Relaxed point defects in InSe (R-3m)

Each is one defect in a periodic cell, named by the atoms that it adds and removes. Nearby atoms may have rearranged, and its site needn't be the most stable one. Unless it was free, the lattice is the bulk crystal's, which may come from another functional.

One interstitial H atom (HIn24Se24, charge +1), relaxed in r2SCAN+rVV10:
49
Lattice="-6.0165 10.4208 0 -8.0219 2.3157 -9.2017 -10.0274 1.1579 9.2017" pbc="T T T"
In -8.258 2.449 -7.86
In -12.073 9.05 -7.869
In -10.057 5.812 -7.804
Se -12.067 11.596 -6.835
Se -12.064 4.658 -6.538
Se -8.049 4.669 -6.496
Se -10.046 8.121 -6.501
H -12.087 11.579 -5.331
Se -12.066 4.666 -2.676
Se -8.073 4.656 -2.683
Se -14.084 8.119 -2.684
Se -10.07 8.121 -2.686
Se -16.097 11.611 -2.681
Se -12.079 11.597 -2.723
In -14.07 3.502 -1.432
In -10.067 3.497 -1.389
In -6.062 3.498 -1.426
In -16.082 6.975 -1.395
In -12.073 6.979 -1.393
In -8.071 6.963 -1.399
In -18.083 10.445 -1.394
In -14.089 10.438 -1.424
In -10.067 10.435 -1.421
In -13.866 3.62 1.348
In -10.034 3.506 1.401
In -6.063 3.456 1.369
In -16.075 6.974 1.39
In -12.05 7.001 1.398
In -8.064 6.969 1.385
In -18.082 10.45 1.39
In -14.08 10.448 1.369
In -10.103 10.457 1.374
Se -12.038 2.337 2.703
Se -8.048 2.326 2.676
Se -14.06 5.842 2.702
Se -10.055 5.821 2.68
Se -6.069 5.777 2.677
Se -16.075 9.29 2.662
Se -12.079 9.306 2.675
Se -8.095 9.286 2.682
Se -12.077 2.344 6.517
Se -8.063 2.339 6.531
Se -14.07 5.796 6.511
Se -10.065 5.818 6.53
Se -16.091 9.281 6.527
Se -12.073 9.288 6.528
In -12.058 4.655 7.806
In -14.076 8.116 7.755
In -16.086 11.601 7.766

One interstitial H atom (HIn48Se48, charge -1), relaxed in r2SCAN+rVV10:
97
Lattice="-4.011 11.5787 9.2017 12.0329 2.3157 -9.2017 -6.0165 12.7365 -9.2017" pbc="T T T"
In 6.009 15.053 -17.02
Se 4.005 13.896 -15.741
Se 6.025 10.43 -11.889
Se -0.006 13.902 -11.889
Se 4.022 13.901 -11.886
Se 2.008 17.364 -11.874
Se 4.019 20.845 -11.877
In 10.02 5.796 -10.597
In 4.02 9.264 -10.586
In 8.013 9.272 -10.591
In -1.989 12.731 -10.597
In 2.009 12.744 -10.584
In 6.005 12.731 -10.59
In 0.003 16.202 -10.59
In 4.016 16.202 -10.586
In 2.018 19.681 -10.603
H 2.001 10.433 -8.378
In 5.998 5.843 -7.807
In 10.018 5.797 -7.814
In 7.972 9.258 -7.806
In 0.222 9.393 -7.818
In 3.799 9.387 -7.811
In 2.005 12.504 -7.809
In -2 12.738 -7.808
In 6.006 12.736 -7.801
In -4.014 16.221 -7.819
In 0.035 16.172 -7.806
In 3.982 16.183 -7.801
In -1.992 19.676 -7.815
In 2.017 19.684 -7.819
In 0.017 23.156 -7.815
Se -1.935 8.15 -6.568
Se 5.958 8.144 -6.562
Se 2.007 14.986 -6.558
Se 0.012 18.512 -6.551
Se 4.027 18.527 -6.561
Se 2.03 22.006 -6.553
Se 4.017 4.621 -6.545
Se 8.01 4.645 -6.545
Se -4.025 11.586 -6.548
Se 8.038 11.584 -6.542
Se -6.02 15.057 -6.544
Se -2.018 15.067 -6.547
Se 6.025 15.062 -6.54
Se -4.012 18.537 -6.543
Se -1.986 21.992 -6.536
Se 2.01 8.013 -6.403
Se -0.085 11.632 -6.412
Se 4.092 11.625 -6.407
Se -0.006 4.636 -2.675
Se 4.011 4.634 -2.673
Se -2.005 8.105 -2.676
Se 2.006 8.109 -2.654
Se 6.021 8.107 -2.676
Se -4.01 11.575 -2.663
Se 0.008 11.576 -2.659
Se 4.009 11.579 -2.653
Se 8.022 11.583 -2.675
Se -6.016 15.054 -2.669
Se -1.998 15.056 -2.665
Se 2.008 15.055 -2.675
Se 6.01 15.058 -2.674
Se -4.006 18.517 -2.691
Se 0.001 18.522 -2.687
Se 4.006 18.531 -2.673
Se -6.023 22.009 -2.695
Se -2.003 22.003 -2.675
In 2.004 3.479 -1.398
In -0.008 6.948 -1.391
In 4.021 6.945 -1.394
In -2.004 10.417 -1.393
In 2.007 10.421 -1.375
In 6.027 10.419 -1.394
In -4.007 13.896 -1.398
In 0.007 13.898 -1.393
In 4.007 13.902 -1.39
In -6.002 17.373 -1.389
In -2.002 17.385 -1.392
In 1.996 17.374 -1.39
In -8.008 20.849 -1.394
In -4.016 20.838 -1.39
In -0.011 6.95 1.39
In -1.999 10.42 1.387
In 2.02 10.417 1.402
In -4.015 13.9 1.381
In 0.009 13.894 1.387
In 4.006 13.906 1.391
In -5.998 17.419 1.395
In -2.006 17.384 1.397
In -7.964 20.836 1.39
Se -2.019 5.797 2.658
Se 0.009 9.263 2.671
Se -2.001 12.738 2.658
Se 2.014 12.734 2.673
Se -4.01 16.204 2.658
Se -2.005 12.739 6.537
In -4.014 11.582 7.804

One interstitial H atom (HIn48Se48, atomic moments summing to 0.6 μB), relaxed in r2SCAN+rVV10:
97
Lattice="-4.011 11.5787 9.2017 12.0329 2.3157 -9.2017 -6.0165 12.7365 -9.2017" pbc="T T T"
In 6.005 15.054 -17.017
Se 4.001 13.895 -15.741
Se 6.019 10.427 -11.859
Se -0.008 13.896 -11.865
Se 4.016 13.898 -11.863
Se 2.006 17.361 -11.874
Se 4.01 20.84 -11.884
In 10.024 5.791 -10.597
In 3.989 9.275 -10.613
In 8.033 9.265 -10.594
In -2.013 12.74 -10.583
In 2.005 12.714 -10.617
In 6.02 12.741 -10.578
In -0.006 16.217 -10.593
In 4.02 16.219 -10.592
In 2.005 19.683 -10.607
H 1.962 10.416 -8.589
In 6.002 5.804 -7.815
In 10.012 5.797 -7.817
In 8.004 9.267 -7.814
In 0.207 9.385 -7.828
In 3.841 9.358 -7.805
In 2.001 12.536 -7.806
In -2.021 12.743 -7.802
In 6.018 12.742 -7.796
In -4.022 16.212 -7.813
In 0.007 16.194 -7.816
In 4.008 16.207 -7.814
In -1.997 19.672 -7.814
In 2.01 19.68 -7.824
In 0.016 23.156 -7.817
Se 5.957 8.14 -6.605
Se -1.923 8.153 -6.647
Se 2.01 14.982 -6.614
Se 4.014 4.626 -6.534
Se 8.01 4.643 -6.534
Se -4.03 11.575 -6.542
Se 8.03 11.577 -6.534
Se -6.031 15.056 -6.542
Se -2.015 15.065 -6.538
Se 6.017 15.062 -6.532
Se -4.016 18.53 -6.54
Se 0.013 18.515 -6.54
Se 4.015 18.533 -6.543
Se -1.986 21.991 -6.545
Se 2.025 21.995 -6.544
Se 2.007 8.033 -6.438
Se -0.071 11.62 -6.44
Se 4.068 11.609 -6.441
Se -0.002 4.633 -2.67
Se 4.004 4.629 -2.681
Se -2.004 8.107 -2.689
Se 6.014 8.106 -2.685
Se -4.011 11.577 -2.663
Se 0 11.578 -2.657
Se 8.014 11.589 -2.687
Se -6.011 15.044 -2.691
Se -2.006 15.053 -2.663
Se 2 15.051 -2.687
Se 6.009 15.054 -2.672
Se -4.014 18.511 -2.67
Se -0.005 18.522 -2.662
Se 4.006 18.528 -2.67
Se -6.028 22.007 -2.671
Se -2.005 22.002 -2.734
Se 2.004 8.107 -2.646
Se 4.002 11.579 -2.649
In 2.005 3.477 -1.392
In -0.011 6.947 -1.39
In 4.021 6.939 -1.397
In -2.006 10.413 -1.391
In 2 10.422 -1.375
In 6.024 10.419 -1.4
In -4.014 13.896 -1.39
In 0.004 13.897 -1.39
In 4.002 13.904 -1.391
In -6.026 17.351 -1.4
In -2.006 17.364 -1.379
In 2.006 17.359 -1.392
In -8.038 20.841 -1.404
In -3.996 20.848 -1.44
In -0.016 6.951 1.395
In -2.006 10.419 1.391
In 2.01 10.418 1.402
In -4.015 13.893 1.389
In 0.002 13.896 1.391
In 3.997 13.904 1.393
In -6.01 17.378 1.378
In -2.013 17.362 1.403
In -8.004 20.844 1.373
Se -2.021 5.791 2.669
Se 0.001 9.264 2.676
Se -2.003 12.736 2.662
Se 2.004 12.734 2.677
Se -4.022 16.202 2.665
Se -2.009 12.739 6.535
In -4.017 11.58 7.807
